Relaxed structures: Fm-3m Co2MnGa(100) on P4/nmm LaSF(001)

1 cell of Co2MnGa(100) on 1 of LaSF(001), with [01-1] along [100]; the film is strained by +0.9% and +0.9% in the plane and −1.0% along its normal. The learned potential PET-MAD placed the film on the substrate, for up to three pairs of terminations. DFT then relaxed up to 6 Å on each side of the interface, with the rest of the substrate held and the rest of the film rigid, and the same atoms of each slab alone.

The interface (10 Co, 6 F, 5 Ga, 6 La, 5 Mn and 6 S atoms), relaxed in r2SCAN+rVV10:
38
Lattice="4.0386 0 0 0 4.0386 0 0 0 46.08" pbc="T T F"
S 2.022 0.001 6.601
La 0.004 2.014 7.496
F 2.022 2.016 9.112
F 0.006 4.034 9.113
La 2.022 4.037 10.718
S 0 2.019 11.541
S 2.019 0 13.647
La 0 2.019 14.469
F 0 0 16.06
F 2.019 2.019 16.06
La 2.019 0 17.651
S 0 2.019 18.474
S 2.019 0 20.579
La 4.038 2.019 21.396
F 2.018 2.019 23.001
F 4.038 4.038 23.001
La 2.018 4.038 24.578
S 4.036 2.019 25.752
Co 4.036 0 26.847
Co 2.017 2.019 26.847
Mn 4.036 2.019 28.34
Ga 2.017 4.038 28.28
Co 4.036 0 29.696
Co 2.016 2.019 29.696
Mn 2.016 0 31.102
Ga 4.035 2.019 31.105
Co 4.035 0 32.5
Co 2.016 2.019 32.5
Ga 2.016 0 33.901
Mn 4.035 2.019 33.901
Co 4.035 0 35.302
Co 2.016 2.019 35.302
Mn 2.016 0 36.703
Ga 4.035 2.019 36.703
Co 4.035 0 38.103
Co 2.016 2.019 38.103
Ga 2.016 0 39.504
Mn 4.035 2.019 39.504

The strained slab of Fm-3m Co2MnGa(100) alone (10 Co, 5 Ga and 5 Mn atoms), relaxed in r2SCAN+rVV10:
20
Lattice="4.0386 0 0 0 4.0386 0 0 0 25.92" pbc="T T F"
Co 4.032 0 6.511
Co 2.013 2.019 6.511
Ga 2.013 0 8.036
Mn 4.032 2.019 8.066
Co 4.032 0 9.456
Co 2.013 2.019 9.456
Mn 2.013 0 10.846
Ga 4.032 2.019 10.865
Co 4.032 0 12.26
Co 2.013 2.019 12.26
Ga 2.013 0 13.66
Mn 4.032 2.019 13.66
Co 4.032 0 15.061
Co 2.013 2.019 15.061
Mn 2.013 0 16.462
Ga 4.032 2.019 16.462
Co 4.032 0 17.863
Co 2.013 2.019 17.863
Ga 2.013 0 19.264
Mn 4.032 2.019 19.264

The interface (10 Co, 6 F, 5 Ga, 6 La, 5 Mn and 6 S atoms), relaxed in r2SCAN+rVV10:
38
Lattice="4.0386 0 0 0 4.0386 0 0 0 48" pbc="T T F"
S 2.022 0.001 7.121
La 0.004 2.014 8.016
F 2.022 2.016 9.632
F 0.006 4.034 9.633
La 2.022 4.037 11.238
S 0 2.019 12.061
S 2.019 0 14.167
La 0 2.019 14.989
F 0 0 16.58
F 2.019 2.019 16.58
La 2.019 0 18.171
S 0 2.019 18.994
S 2.019 0 21.099
La 0 2.019 21.903
F 2.018 2.02 23.486
F 0.001 4.037 23.486
La 2.019 0 25.068
S 4.037 2.018 25.841
Mn 4.022 2.004 28.216
Ga 2.005 4.025 28.436
Co 2.002 2.006 29.732
Co 4.024 4.022 29.731
Ga 4.022 2.003 31.128
Mn 2.003 4.024 31.138
Co 2.002 2.004 32.518
Co 4.022 4.022 32.517
Mn 4.022 2.004 33.925
Ga 2.003 4.023 33.925
Co 2.003 2.004 35.326
Co 4.022 4.023 35.326
Ga 4.022 2.004 36.727
Mn 2.003 4.023 36.727
Co 2.003 2.004 38.128
Co 4.022 4.023 38.128
Mn 4.022 2.004 39.529
Ga 2.003 4.023 39.529
Co 2.003 2.004 40.929
Co 4.022 4.023 40.929

The strained slab of Fm-3m Co2MnGa(100) alone (10 Co, 5 Ga and 5 Mn atoms), relaxed in r2SCAN+rVV10:
20
Lattice="4.0386 0 0 0 4.0386 0 0 0 25.92" pbc="T T F"
Mn 4.02 2.006 6.619
Ga 2.001 4.026 6.742
Co 2 2.006 8.02
Co 4.02 4.025 8.02
Ga 4.02 2.006 9.459
Mn 2.001 4.025 9.471
Co 2.001 2.006 10.853
Co 4.02 4.025 10.853
Mn 4.02 2.006 12.26
Ga 2.001 4.025 12.26
Co 2.001 2.006 13.66
Co 4.02 4.025 13.66
Ga 4.02 2.006 15.061
Mn 2.001 4.025 15.061
Co 2.001 2.006 16.462
Co 4.02 4.025 16.462
Mn 4.02 2.006 17.863
Ga 2.001 4.025 17.863
Co 2.001 2.006 19.264
Co 4.02 4.025 19.264
